Relaxed structures from a DFT study of the reaction Mg-O-H* + HfCl4 → Mg-O-HfCl3* + HCl (next cycle's ligand exchange; following O-H* + MgCp2 → O-Mg(C5H5)* + CpH and then O-Mg(C5H5)* + H2O → O-Mg(OH)* + CpH; the grafted Mg is bonded to two O and one OH of the surface) on α-cristobalite SiO2(101) with 4.9 single silanols per nm²

They can include metastable forms and reference structures, such as a clean host or a free molecule. Learned potentials proposed many of the starting structures, and made any amorphous part.

A slab (H16MgO65Si32), relaxed in r2SCAN+rVV10 with the first 40 atoms held:
114
Lattice="12.8567 0 0 -2.0524 12.6918 0 0 0 27.5" pbc="T T F"
H 7.08 2.814 6
H 3.353 5.987 6
H -0.375 9.16 6
H 8.755 12.333 6
H 1.73 0.184 6.474
H 10.859 3.357 6.474
H 7.132 6.53 6.474
H 3.405 9.703 6.474
O 5.86 1.102 7.332
O 2.133 4.275 7.332
O 11.262 7.448 7.332
O 7.535 10.621 7.332
Si 6.589 2.542 7.355
Si 2.862 5.715 7.355
Si -0.866 8.888 7.355
Si 8.264 12.061 7.355
Si 2.254 0.294 7.843
O 9.266 0.518 7.774
Si 11.383 3.467 7.843
O 5.539 3.691 7.774
Si 7.656 6.64 7.843
O 1.812 6.864 7.774
Si 3.929 9.813 7.843
O 10.942 10.037 7.774
O 0 2.816 7.898
O 9.129 5.989 7.898
O 5.402 9.162 7.898
O 1.675 12.335 7.898
Si 5.232 0.017 8.345
O 2.383 1.84 8.29
Si 1.505 3.19 8.345
O 11.512 5.013 8.29
Si 10.634 6.363 8.345
O 7.785 8.186 8.29
Si 6.907 9.536 8.345
O 4.058 11.358 8.29
O 7.806 2.577 8.414
O 4.078 5.75 8.414
O 0.351 8.923 8.414
O 9.48 12.096 8.414
Si 9.11 1.721 8.847
O 10.407 2.679 8.865
Si 5.378 4.895 8.856
O 6.68 5.849 8.862
Si 1.649 8.062 8.852
O 2.952 9.02 8.862
Si 10.778 11.235 8.855
O -0.777 12.193 8.861
O 1.508 3.837 9.817
O 10.646 7.011 9.821
O 6.943 10.185 9.819
O 5.241 0.63 9.855
O 8.941 1.142 10.349
O 1.46 7.452 10.333
O 10.559 10.651 10.342
O 5.198 4.34 10.362
O 9.163 5.376 11.24
O 5.438 8.528 11.198
Si 6.251 9.922 11.239
O 1.629 11.72 11.239
Si 4.493 0.414 11.273
O 0.044 2.19 11.253
Si 0.83 3.609 11.258
Si 9.964 6.785 11.26
O -0.193 4.82 11.576
O 8.949 7.999 11.585
O 5.229 11.145 11.552
O 3.584 1.682 11.658
Si 9.408 1.39 11.879
Si 5.649 4.571 11.903
Si 1.91 7.717 11.868
Si 11.048 10.861 11.876
O 3.385 7.111 12.146
O -0.366 10.205 12.108
O 10.858 0.778 12.2
O 9.491 2.953 12.243
O 7.117 3.955 12.173
O 2.026 9.286 12.173
O -1.684 12.434 12.216
O 5.777 6.142 12.271
Si 12.428 1.13 12.395
O 1.992 3.653 12.371
Si 8.666 4.334 12.384
O 11.114 6.797 12.396
Si 4.924 7.507 12.362
O 7.374 9.958 12.398
Si 1.169 10.65 12.417
O 5.648 0.334 12.475
Si -0.411 5.938 12.732
Si 8.714 9.109 12.744
Si 5.031 12.272 12.667
O 8.298 0.614 12.792
Si 3.31 2.817 12.811
O 0.859 6.933 12.82
O 9.965 10.121 12.833
O 4.59 3.816 12.852
O 8.924 4.999 13.849
O 5.168 8.257 13.798
O 1.456 11.262 13.835
O -0.15 1.778 13.858
O -0.764 5.216 14.149
H 6.067 8.174 14.147
O 4.714 11.552 14.139
H 0.767 1.75 14.174
O 2.954 2.176 14.231
H 9.84 4.967 14.162
O 8.35 8.381 14.155
H 4.95 10.616 14.228
H 8.77 7.536 14.348
H -0.297 4.403 14.37
Mg 2.813 12.318 14.513
H 3.688 1.848 14.881
O 4.752 1.112 15.598
H 5.322 1.62 16.169

A slab (Cl4H16HfMgO65Si32), relaxed in r2SCAN+rVV10 with the first 40 atoms held:
119
Lattice="12.8567 0 0 -2.0524 12.6918 0 0 0 27.5" pbc="T T F"
H 7.08 2.814 6
H 3.353 5.987 6
H -0.375 9.16 6
H 8.755 12.333 6
H 1.73 0.184 6.474
H 10.859 3.357 6.474
H 7.132 6.53 6.474
H 3.405 9.703 6.474
O 5.86 1.102 7.332
O 2.133 4.275 7.332
O 11.262 7.448 7.332
O 7.535 10.621 7.332
Si 6.589 2.542 7.355
Si 2.862 5.715 7.355
Si -0.866 8.888 7.355
Si 8.264 12.061 7.355
Si 2.254 0.294 7.843
O 9.266 0.518 7.774
Si 11.383 3.467 7.843
O 5.539 3.691 7.774
Si 7.656 6.64 7.843
O 1.812 6.864 7.774
Si 3.929 9.813 7.843
O 10.942 10.037 7.774
O 0 2.816 7.898
O 9.129 5.989 7.898
O 5.402 9.162 7.898
O 1.675 12.335 7.898
Si 5.232 0.017 8.345
O 2.383 1.84 8.29
Si 1.505 3.19 8.345
O 11.512 5.013 8.29
Si 10.634 6.363 8.345
O 7.785 8.186 8.29
Si 6.907 9.536 8.345
O 4.058 11.358 8.29
O 7.806 2.577 8.414
O 4.078 5.75 8.414
O 0.351 8.923 8.414
O 9.48 12.096 8.414
Si 9.102 1.719 8.844
Si 5.379 4.896 8.847
O 10.408 2.67 8.868
O 6.682 5.848 8.865
Si 1.651 8.067 8.856
O 2.956 9.018 8.86
Si 10.78 11.236 8.856
O -0.779 12.199 8.862
O 5.301 0.667 9.819
O 10.655 6.983 9.833
O 6.917 10.184 9.825
O 1.495 3.782 9.854
O 8.861 1.136 10.332
O 5.197 4.323 10.348
O 1.468 7.499 10.353
O 10.595 10.656 10.35
O 1.741 11.642 11.117
Si 4.547 0.359 11.201
O 5.535 8.46 11.233
O 0.003 2.19 11.336
Si 0.839 3.577 11.318
O 9.239 5.309 11.276
Si 10.018 6.736 11.291
Si 6.288 9.888 11.275
O 3.559 1.588 11.541
O 8.984 7.932 11.624
O -0.119 4.819 11.673
O 5.228 11.062 11.658
Si 9.372 1.317 11.852
Si 5.682 4.513 11.878
Si 1.963 7.747 11.881
Si -1.751 10.844 11.882
O 10.817 0.638 12.036
O 7.141 3.857 12.126
O 3.429 7.092 12.091
O -0.281 10.247 12.098
O 2.103 9.302 12.248
O 9.509 2.869 12.267
O 5.795 6.061 12.303
O -1.693 12.414 12.272
O 5.685 0.385 12.395
Si 12.342 1.068 12.383
O 2.029 3.533 12.426
Si 8.693 4.261 12.379
O 11.174 6.763 12.413
Si 4.967 7.451 12.378
O 7.455 9.936 12.389
Si 1.262 10.692 12.396
Si 3.368 2.697 12.694
Si 5.002 12.235 12.727
O 8.292 0.564 12.811
O 4.639 3.689 12.806
Si -0.325 5.965 12.814
O 0.923 6.979 12.844
Si 8.776 9.073 12.758
O 10.055 10.054 12.831
O 1.557 11.466 13.729
O 8.952 4.953 13.824
O 5.157 8.169 13.827
O 12.478 1.742 13.854
O 3.291 1.81 14.082
H 6.373 2.261 14.198
H 6.035 8.104 14.226
O 8.418 8.394 14.192
O 4.602 11.652 14.213
O -0.45 5.341 14.297
H 4.611 10.693 14.332
Mg 4.72 0.118 14.456
H 8.346 4.732 14.548
H 11.647 4.782 14.478
H 8.956 7.65 14.48
H 12.481 1.166 14.621
O 6.028 1.693 14.898
H 2.961 2.259 14.877
Cl 6.573 4.573 15.841
Hf 5.532 2.558 16.644
Cl 3.408 3.565 16.822
Cl 4.47 0.295 16.872
Cl 6.829 2.293 18.55

A slab (Cl4H16HfMgO65Si32), relaxed in r2SCAN+rVV10 with the first 40 atoms held:
119
Lattice="12.8567 0 0 -2.0524 12.6918 0 0 0 27.5" pbc="T T F"
H 7.08 2.814 6
H 3.353 5.987 6
H -0.375 9.16 6
H 8.755 12.333 6
H 1.73 0.184 6.474
H 10.859 3.357 6.474
H 7.132 6.53 6.474
H 3.405 9.703 6.474
O 5.86 1.102 7.332
O 2.133 4.275 7.332
O 11.262 7.448 7.332
O 7.535 10.621 7.332
Si 6.589 2.542 7.355
Si 2.862 5.715 7.355
Si -0.866 8.888 7.355
Si 8.264 12.061 7.355
Si 2.254 0.294 7.843
O 9.266 0.518 7.774
Si 11.383 3.467 7.843
O 5.539 3.691 7.774
Si 7.656 6.64 7.843
O 1.812 6.864 7.774
Si 3.929 9.813 7.843
O 10.942 10.037 7.774
O 0 2.816 7.898
O 9.129 5.989 7.898
O 5.402 9.162 7.898
O 1.675 12.335 7.898
Si 5.232 0.017 8.345
O 2.383 1.84 8.29
Si 1.505 3.19 8.345
O 11.512 5.013 8.29
Si 10.634 6.363 8.345
O 7.785 8.186 8.29
Si 6.907 9.536 8.345
O 4.058 11.358 8.29
O 7.806 2.577 8.414
O 4.078 5.75 8.414
O 0.351 8.923 8.414
O 9.48 12.096 8.414
Si 9.103 1.719 8.845
O 10.408 2.67 8.867
Si 5.382 4.896 8.852
O 6.681 5.853 8.863
Si 1.649 8.067 8.858
O 2.956 9.016 8.861
Si 10.78 11.236 8.859
O -0.779 12.199 8.862
O 5.291 0.66 9.822
O 10.649 7.004 9.822
O 6.902 10.183 9.826
O 1.508 3.783 9.851
O 8.871 1.135 10.333
O 5.229 4.329 10.358
O 1.449 7.502 10.356
O 10.587 10.668 10.357
O 1.717 11.654 11.138
Si 4.525 0.373 11.204
O 9.183 5.338 11.225
O 5.466 8.508 11.247
O -0.007 2.188 11.319
Si 0.831 3.573 11.299
Si 9.968 6.759 11.258
Si 6.255 9.918 11.275
O 3.538 1.615 11.513
O -0.137 4.817 11.626
O 8.944 7.959 11.591
O 5.219 11.117 11.645
Si 9.358 1.348 11.857
Si 5.678 4.548 11.9
Si 1.917 7.745 11.894
Si 11.074 10.852 11.897
O 10.799 0.671 12.084
O 3.383 7.099 12.119
O -0.311 10.266 12.127
O 9.509 2.908 12.231
O 7.141 3.934 12.213
O 5.76 6.106 12.294
O 2.048 9.298 12.269
O -1.725 12.422 12.297
O 5.657 0.416 12.403
Si 12.332 1.089 12.392
O 1.997 3.544 12.434
Si 8.708 4.304 12.386
O 11.125 6.778 12.386
Si 4.919 7.484 12.391
O 7.421 9.957 12.39
Si 1.235 10.706 12.419
Si 3.353 2.713 12.681
Si 4.981 12.277 12.728
O 8.262 0.619 12.814
O 4.609 3.719 12.793
Si -0.393 5.953 12.758
O 0.867 6.952 12.842
Si 8.734 9.077 12.751
O 10.015 10.057 12.833
O 1.547 11.476 13.748
O 12.516 1.797 13.849
O 9.005 4.973 13.834
O 5.11 8.199 13.84
O 3.265 1.813 14.055
H 9.922 4.947 14.144
O -0.764 5.25 14.18
O 8.375 8.363 14.165
O 4.593 11.683 14.211
H 6.415 2.265 14.298
H 5.975 8.101 14.258
H 4.624 10.725 14.338
H 8.771 7.509 14.366
Mg 4.696 0.14 14.489
H -0.243 4.496 14.471
H 12.543 1.226 14.62
H 2.932 2.257 14.856
O 5.977 1.717 14.96
Cl 6.317 4.662 15.779
Hf 5.345 2.683 16.617
Cl 3.136 3.579 16.678
Cl 4.302 0.379 16.866
Cl 6.529 2.498 18.601

A slab (Cl4H16HfMgO65Si32), relaxed in r2SCAN+rVV10 with the first 40 atoms held:
119
Lattice="12.8567 0 0 -2.0524 12.6918 0 0 0 27.5" pbc="T T F"
H 7.08 2.814 6
H 3.353 5.987 6
H -0.375 9.16 6
H 8.755 12.333 6
H 1.73 0.184 6.474
H 10.859 3.357 6.474
H 7.132 6.53 6.474
H 3.405 9.703 6.474
O 5.86 1.102 7.332
O 2.133 4.275 7.332
O 11.262 7.448 7.332
O 7.535 10.621 7.332
Si 6.589 2.542 7.355
Si 2.862 5.715 7.355
Si -0.866 8.888 7.355
Si 8.264 12.061 7.355
Si 2.254 0.294 7.843
O 9.266 0.518 7.774
Si 11.383 3.467 7.843
O 5.539 3.691 7.774
Si 7.656 6.64 7.843
O 1.812 6.864 7.774
Si 3.929 9.813 7.843
O 10.942 10.037 7.774
O 0 2.816 7.898
O 9.129 5.989 7.898
O 5.402 9.162 7.898
O 1.675 12.335 7.898
Si 5.232 0.017 8.345
O 2.383 1.84 8.29
Si 1.505 3.19 8.345
O 11.512 5.013 8.29
Si 10.634 6.363 8.345
O 7.785 8.186 8.29
Si 6.907 9.536 8.345
O 4.058 11.358 8.29
O 7.806 2.577 8.414
O 4.078 5.75 8.414
O 0.351 8.923 8.414
O 9.48 12.096 8.414
Si 9.103 1.719 8.844
O 10.408 2.671 8.867
Si 5.382 4.896 8.852
O 6.68 5.853 8.862
Si 1.649 8.067 8.858
O 2.956 9.016 8.861
Si 10.78 11.236 8.858
O -0.779 12.199 8.862
O 5.293 0.66 9.822
O 10.648 7.005 9.822
O 6.902 10.185 9.825
O 1.506 3.783 9.851
O 8.871 1.134 10.332
O 5.231 4.329 10.358
O 1.45 7.5 10.355
O 10.589 10.665 10.356
O 1.712 11.661 11.138
Si 4.524 0.378 11.203
O 9.182 5.342 11.228
O 5.467 8.511 11.247
O -0.011 2.194 11.323
Si 0.83 3.577 11.301
Si 9.968 6.762 11.26
Si 6.254 9.922 11.274
O 3.541 1.622 11.51
O -0.135 4.824 11.628
O 8.945 7.964 11.592
O 5.217 11.12 11.644
Si 9.358 1.349 11.856
Si 5.68 4.551 11.901
Si 1.92 7.748 11.892
Si 11.075 10.854 11.895
O 10.798 0.67 12.084
O 3.385 7.102 12.121
O -0.311 10.266 12.129
O 9.51 2.909 12.225
O 7.142 3.935 12.214
O 5.762 6.109 12.292
O 2.052 9.302 12.261
O -1.724 12.425 12.288
O 5.654 0.418 12.404
Si 12.331 1.09 12.392
O 1.996 3.547 12.435
Si 8.709 4.304 12.386
O 11.125 6.782 12.387
Si 4.922 7.486 12.391
O 7.421 9.963 12.388
Si 1.235 10.708 12.418
Si 3.354 2.717 12.679
Si 4.98 12.279 12.727
O 8.26 0.623 12.813
O 4.609 3.725 12.795
Si -0.391 5.96 12.759
O 0.869 6.96 12.843
Si 8.733 9.083 12.75
O 10.015 10.062 12.833
O 1.55 11.473 13.749
O 9.009 4.967 13.836
O 5.113 8.201 13.841
O 12.513 1.791 13.853
O 3.268 1.813 14.051
H 9.926 4.94 14.146
O -0.76 5.262 14.184
O 8.37 8.372 14.165
O 4.594 11.684 14.21
H 6.426 2.263 14.301
H 5.981 8.108 14.255
H 4.618 10.726 14.332
H 8.78 7.528 14.379
Mg 4.695 0.143 14.485
H -0.22 4.531 14.494
H 12.529 1.216 14.622
H 2.933 2.254 14.853
O 5.979 1.719 14.961
Cl 6.324 4.665 15.779
Hf 5.344 2.689 16.613
Cl 3.137 3.591 16.663
Cl 4.296 0.386 16.863
Cl 6.516 2.506 18.605

A slab (Cl4H16HfMgO65Si32), relaxed in r2SCAN+rVV10 with the first 40 atoms held:
119
Lattice="12.8567 0 0 -2.0524 12.6918 0 0 0 27.5" pbc="T T F"
H 7.08 2.814 6
H 3.353 5.987 6
H -0.375 9.16 6
H 8.755 12.333 6
H 1.73 0.184 6.474
H 10.859 3.357 6.474
H 7.132 6.53 6.474
H 3.405 9.703 6.474
O 5.86 1.102 7.332
O 2.133 4.275 7.332
O 11.262 7.448 7.332
O 7.535 10.621 7.332
Si 6.589 2.542 7.355
Si 2.862 5.715 7.355
Si -0.866 8.888 7.355
Si 8.264 12.061 7.355
Si 2.254 0.294 7.843
O 9.266 0.518 7.774
Si 11.383 3.467 7.843
O 5.539 3.691 7.774
Si 7.656 6.64 7.843
O 1.812 6.864 7.774
Si 3.929 9.813 7.843
O 10.942 10.037 7.774
O 0 2.816 7.898
O 9.129 5.989 7.898
O 5.402 9.162 7.898
O 1.675 12.335 7.898
Si 5.232 0.017 8.345
O 2.383 1.84 8.29
Si 1.505 3.19 8.345
O 11.512 5.013 8.29
Si 10.634 6.363 8.345
O 7.785 8.186 8.29
Si 6.907 9.536 8.345
O 4.058 11.358 8.29
O 7.806 2.577 8.414
O 4.078 5.75 8.414
O 0.351 8.923 8.414
O 9.48 12.096 8.414
Si 9.108 1.723 8.831
Si 5.376 4.894 8.849
O 10.408 2.677 8.866
O 6.682 5.843 8.866
Si 1.652 8.068 8.86
O 2.957 9.019 8.859
Si 10.777 11.236 8.857
O -0.779 12.196 8.861
O 5.308 0.642 9.834
O 10.649 6.958 9.846
O 6.906 10.18 9.828
O 1.509 3.783 9.851
O 8.898 1.109 10.3
O 5.162 4.316 10.345
O 1.483 7.517 10.365
O 10.562 10.674 10.354
O 1.706 11.617 11.085
Si 4.542 0.315 11.209
O 5.569 8.42 11.236
O 0.027 2.173 11.33
Si 0.852 3.565 11.308
Si 10.026 6.754 11.32
Si 6.285 9.867 11.279
O 9.185 5.368 11.357
O 3.571 1.564 11.549
O 9.032 7.985 11.637
O -0.109 4.802 11.664
O 5.202 11.015 11.679
Si 9.382 1.323 11.818
Si 5.686 4.475 11.866
Si 1.966 7.765 11.9
Si 11.085 10.858 11.881
O 7.148 3.819 12.045
O 10.816 0.632 12.065
O 3.435 7.121 12.121
O -0.315 10.219 12.058
O 9.546 2.88 12.193
O 5.775 6.016 12.319
O 2.079 9.318 12.288
O -1.675 12.43 12.27
O 5.64 0.273 12.439
Si 12.339 1.07 12.383
O 2.036 3.508 12.424
Si 8.68 4.232 12.385
O 11.193 6.748 12.432
Si 4.987 7.431 12.395
O 7.45 9.947 12.391
Si 1.21 10.696 12.378
O 8.254 0.597 12.713
Si 3.381 2.68 12.695
Si 5.015 12.222 12.719
O 4.673 3.629 12.821
Si -0.307 5.943 12.813
O 0.923 6.979 12.845
Si 8.777 9.106 12.78
O 10.039 10.106 12.862
O 1.42 11.532 13.69
O 5.213 8.145 13.837
O 12.489 1.76 13.859
O 8.86 4.81 13.888
O 3.237 1.863 14.139
H 6.1 8.1 14.219
O 8.398 8.422 14.202
H 12.094 4.385 14.347
O -0.403 5.272 14.279
O 4.894 11.676 14.274
H 2.317 1.748 14.415
Mg 4.49 0.181 14.532
H 6.307 2.174 14.536
H 5.027 10.733 14.453
H 11.922 1.42 14.56
H 8.877 4.162 14.603
H 8.988 7.766 14.584
O 6.022 1.389 15.012
Cl 9.084 1.766 15.498
Hf 7.252 0.402 16.349
Cl 2.974 11.957 16.708
Cl 6.474 11.16 16.823
Cl 7.106 1.522 18.368

A slab (H16MgO65Si32), relaxed in r2SCAN+rVV10 with the first 40 atoms held:
114
Lattice="12.8567 0 0 -2.0524 12.6918 0 0 0 27.5" pbc="T T F"
H 7.08 2.814 6
H 3.353 5.987 6
H -0.375 9.16 6
H 8.755 12.333 6
H 1.73 0.184 6.474
H 10.859 3.357 6.474
H 7.132 6.53 6.474
H 3.405 9.703 6.474
O 5.86 1.102 7.332
O 2.133 4.275 7.332
O 11.262 7.448 7.332
O 7.535 10.621 7.332
Si 6.589 2.542 7.355
Si 2.862 5.715 7.355
Si -0.866 8.888 7.355
Si 8.264 12.061 7.355
Si 2.254 0.294 7.843
O 9.266 0.518 7.774
Si 11.383 3.467 7.843
O 5.539 3.691 7.774
Si 7.656 6.64 7.843
O 1.812 6.864 7.774
Si 3.929 9.813 7.843
O 10.942 10.037 7.774
O 0 2.816 7.898
O 9.129 5.989 7.898
O 5.402 9.162 7.898
O 1.675 12.335 7.898
Si 5.232 0.017 8.345
O 2.383 1.84 8.29
Si 1.505 3.19 8.345
O 11.512 5.013 8.29
Si 10.634 6.363 8.345
O 7.785 8.186 8.29
Si 6.907 9.536 8.345
O 4.058 11.358 8.29
O 7.806 2.577 8.414
O 4.078 5.75 8.414
O 0.351 8.923 8.414
O 9.48 12.096 8.414
Si 9.109 1.721 8.847
O 10.406 2.679 8.864
Si 5.379 4.896 8.852
O 6.681 5.851 8.861
Si 1.649 8.065 8.856
O 2.953 9.019 8.862
Si 10.775 11.235 8.853
O -0.777 12.19 8.863
O 1.513 3.801 9.839
O 10.645 7.011 9.82
O 6.922 10.196 9.815
O 5.291 0.601 9.86
O 8.929 1.147 10.348
O 1.452 7.486 10.349
O 10.53 10.655 10.338
O 5.201 4.344 10.357
O 9.135 5.381 11.222
O 5.397 8.558 11.195
Si 6.215 9.952 11.233
O 1.612 11.72 11.228
Si 4.505 0.399 11.252
O -0.013 2.18 11.257
Si 0.829 3.57 11.28
Si 9.949 6.783 11.25
O 5.197 11.178 11.547
O 3.617 1.704 11.552
O -0.165 4.81 11.591
O 8.935 7.999 11.571
Si 9.351 1.404 11.888
Si 5.619 4.593 11.902
Si 1.884 7.746 11.892
Si 11.011 10.858 11.873
O -0.397 10.209 12.081
O 10.793 0.776 12.231
O 9.461 2.971 12.242
O 7.086 3.981 12.201
O 3.357 7.138 12.168
O 1.993 9.309 12.237
O -1.738 12.43 12.23
O 5.749 6.168 12.256
Si 12.365 1.123 12.399
O 1.959 3.544 12.432
Si 8.64 4.354 12.38
O 11.097 6.776 12.387
Si 4.899 7.535 12.361
O 7.351 9.964 12.381
Si 1.126 10.676 12.423
O 5.582 0.302 12.533
Si -0.42 5.932 12.732
Si 8.681 9.104 12.729
Si 4.991 12.259 12.718
O 8.205 0.678 12.788
Si 3.335 2.749 12.799
O 4.542 3.847 12.829
O 0.831 6.947 12.83
O 9.936 10.11 12.834
O 8.918 5.035 13.837
O 5.151 8.282 13.797
O 1.334 11.34 13.833
O -0.21 1.772 13.868
H 0.716 1.761 14.149
H 9.841 5.017 14.129
O -0.78 5.206 14.149
H 6.064 8.24 14.121
O 8.312 8.357 14.131
O 3.214 1.94 14.152
H 4.87 10.526 14.153
O 4.947 11.493 14.174
H -0.355 4.361 14.333
H 8.677 7.476 14.273
Mg 4.074 0.285 14.367
H 4.166 12.333 15.412
O 5.493 0.213 15.767
H 5.886 0.968 16.21

A slab (Cl3H15HfMgO65Si32), relaxed in r2SCAN+rVV10 with the first 40 atoms held:
117
Lattice="12.8567 0 0 -2.0524 12.6918 0 0 0 27.5" pbc="T T F"
H 7.08 2.814 6
H 3.353 5.987 6
H -0.375 9.16 6
H 8.755 12.333 6
H 1.73 0.184 6.474
H 10.859 3.357 6.474
H 7.132 6.53 6.474
H 3.405 9.703 6.474
O 5.86 1.102 7.332
O 2.133 4.275 7.332
O 11.262 7.448 7.332
O 7.535 10.621 7.332
Si 6.589 2.542 7.355
Si 2.862 5.715 7.355
Si -0.866 8.888 7.355
Si 8.264 12.061 7.355
Si 2.254 0.294 7.843
O 9.266 0.518 7.774
Si 11.383 3.467 7.843
O 5.539 3.691 7.774
Si 7.656 6.64 7.843
O 1.812 6.864 7.774
Si 3.929 9.813 7.843
O 10.942 10.037 7.774
O 0 2.816 7.898
O 9.129 5.989 7.898
O 5.402 9.162 7.898
O 1.675 12.335 7.898
Si 5.232 0.017 8.345
O 2.383 1.84 8.29
Si 1.505 3.19 8.345
O 11.512 5.013 8.29
Si 10.634 6.363 8.345
O 7.785 8.186 8.29
Si 6.907 9.536 8.345
O 4.058 11.358 8.29
O 7.806 2.577 8.414
O 4.078 5.75 8.414
O 0.351 8.923 8.414
O 9.48 12.096 8.414
Si 9.102 1.721 8.847
Si 5.377 4.898 8.839
O 10.409 2.669 8.867
O 6.683 5.846 8.865
Si 1.651 8.065 8.858
O 2.955 9.02 8.86
Si 10.778 11.236 8.859
O -0.776 12.194 8.863
O 5.3 0.637 9.837
O 10.67 6.97 9.839
O 6.921 10.187 9.823
O 1.53 3.768 9.857
O 8.861 1.158 10.342
O 5.153 4.32 10.325
O 1.474 7.488 10.351
O 10.563 10.68 10.359
Si 4.547 0.335 11.223
O 5.518 8.459 11.207
O 1.738 11.619 11.155
O 0.036 2.137 11.294
Si 0.872 3.525 11.312
O 9.248 5.297 11.282
Si 10.044 6.71 11.302
Si 6.279 9.881 11.264
O 3.556 1.561 11.563
O 9.012 7.91 11.631
O 5.219 11.056 11.643
O -0.105 4.755 11.657
Si 5.686 4.513 11.835
Si 9.361 1.324 11.869
Si 1.957 7.716 11.886
Si 11.071 10.836 11.895
O 10.811 0.647 12.038
O 7.14 3.838 11.994
O 3.433 7.082 12.102
O -0.317 10.219 12.065
O 9.493 2.866 12.325
O 5.817 6.061 12.261
O 2.071 9.271 12.266
O -1.716 12.396 12.332
O 5.664 0.357 12.446
Si 12.338 1.067 12.374
Si 8.659 4.254 12.367
O 11.201 6.711 12.425
Si 4.976 7.441 12.359
O 7.443 9.909 12.382
Si 1.217 10.651 12.403
O 2.03 3.466 12.454
Si 3.413 2.687 12.708
Si 5.002 12.214 12.73
O 8.291 0.537 12.807
O 4.638 3.728 12.78
Si -0.308 5.888 12.809
O 0.924 6.928 12.838
Si 8.762 9.043 12.761
O 10.026 10.042 12.847
O 12.465 1.822 13.815
O 8.784 4.998 13.804
O 5.198 8.152 13.809
O 1.449 11.398 13.764
O 3.465 1.837 14.124
H 6.097 8.11 14.164
O 8.387 8.34 14.18
O 4.602 11.619 14.205
H -0.588 4.249 14.291
O -0.431 5.198 14.263
H 8.808 7.495 14.376
H 4.733 10.68 14.384
Mg 4.646 0.009 14.455
H 12.425 1.289 14.612
H 8.617 4.459 14.589
H 3.611 2.391 14.911
Cl 8.219 2.581 15.904
O 5.306 0.84 16.03
Cl 4.636 4.032 16.34
Hf 6.081 2.245 16.886
Cl 6.187 1.81 19.175

A slab (Cl3H15HfMgO65Si32), relaxed in r2SCAN+rVV10 with the first 40 atoms held:
117
Lattice="12.8567 0 0 -2.0524 12.6918 0 0 0 27.5" pbc="T T F"
H 7.08 2.814 6
H 3.353 5.987 6
H -0.375 9.16 6
H 8.755 12.333 6
H 1.73 0.184 6.474
H 10.859 3.357 6.474
H 7.132 6.53 6.474
H 3.405 9.703 6.474
O 5.86 1.102 7.332
O 2.133 4.275 7.332
O 11.262 7.448 7.332
O 7.535 10.621 7.332
Si 6.589 2.542 7.355
Si 2.862 5.715 7.355
Si -0.866 8.888 7.355
Si 8.264 12.061 7.355
Si 2.254 0.294 7.843
O 9.266 0.518 7.774
Si 11.383 3.467 7.843
O 5.539 3.691 7.774
Si 7.656 6.64 7.843
O 1.812 6.864 7.774
Si 3.929 9.813 7.843
O 10.942 10.037 7.774
O 0 2.816 7.898
O 9.129 5.989 7.898
O 5.402 9.162 7.898
O 1.675 12.335 7.898
Si 5.232 0.017 8.345
O 2.383 1.84 8.29
Si 1.505 3.19 8.345
O 11.512 5.013 8.29
Si 10.634 6.363 8.345
O 7.785 8.186 8.29
Si 6.907 9.536 8.345
O 4.058 11.358 8.29
O 7.806 2.577 8.414
O 4.078 5.75 8.414
O 0.351 8.923 8.414
O 9.48 12.096 8.414
Si 9.103 1.721 8.846
Si 5.377 4.897 8.84
O 10.41 2.669 8.867
O 6.683 5.845 8.865
Si 1.65 8.066 8.858
O 2.955 9.019 8.86
Si 10.778 11.236 8.861
O -0.776 12.195 8.862
O 5.295 0.636 9.837
O 10.665 6.971 9.839
O 6.928 10.185 9.822
O 1.525 3.763 9.86
O 8.856 1.16 10.338
O 5.155 4.327 10.33
O 1.469 7.492 10.353
O 10.574 10.682 10.363
Si 4.539 0.333 11.22
O 5.517 8.448 11.195
O 1.725 11.619 11.159
O 0.034 2.13 11.303
Si 0.864 3.522 11.314
O 9.268 5.277 11.279
Si 10.04 6.704 11.301
Si 6.278 9.871 11.257
O 3.552 1.562 11.561
O 8.998 7.896 11.631
O 5.209 11.042 11.623
O -0.11 4.754 11.66
Si 5.678 4.518 11.844
Si 9.349 1.321 11.867
Si 1.95 7.72 11.888
Si 11.066 10.841 11.905
O 10.796 0.64 12.037
O 7.13 3.842 12.013
O 3.427 7.087 12.102
O -0.321 10.233 12.099
O 9.478 2.86 12.33
O 5.808 6.065 12.277
O 2.063 9.273 12.275
O -1.735 12.4 12.347
O 5.662 0.346 12.438
Si 12.317 1.07 12.384
Si 8.654 4.254 12.371
O 11.198 6.715 12.423
Si 4.969 7.446 12.356
O 7.433 9.898 12.383
Si 1.218 10.658 12.42
O 2.02 3.458 12.459
Si 3.406 2.686 12.707
Si 4.997 12.195 12.715
O 8.276 0.525 12.792
O 4.623 3.734 12.784
Si -0.314 5.889 12.81
O 0.92 6.927 12.84
Si 8.754 9.033 12.759
O 10.018 10.032 12.841
O 12.42 1.839 13.819
O 8.782 5.014 13.799
O 5.186 8.175 13.8
O 1.479 11.407 13.776
O 3.47 1.831 14.121
H 6.082 8.131 14.162
O 8.384 8.331 14.18
O 4.607 11.576 14.185
H -0.633 4.264 14.298
O -0.439 5.206 14.266
H 4.698 10.622 14.313
Mg 4.693 0.033 14.424
H 8.814 7.49 14.374
H 8.258 4.681 14.54
H 12.127 1.374 14.606
H 3.774 2.332 14.891
O 5.516 1.086 15.788
Cl 8.924 1.6 15.88
Cl 6.309 4.345 15.866
Hf 6.759 2.143 16.62
Cl 6.504 1.942 18.929
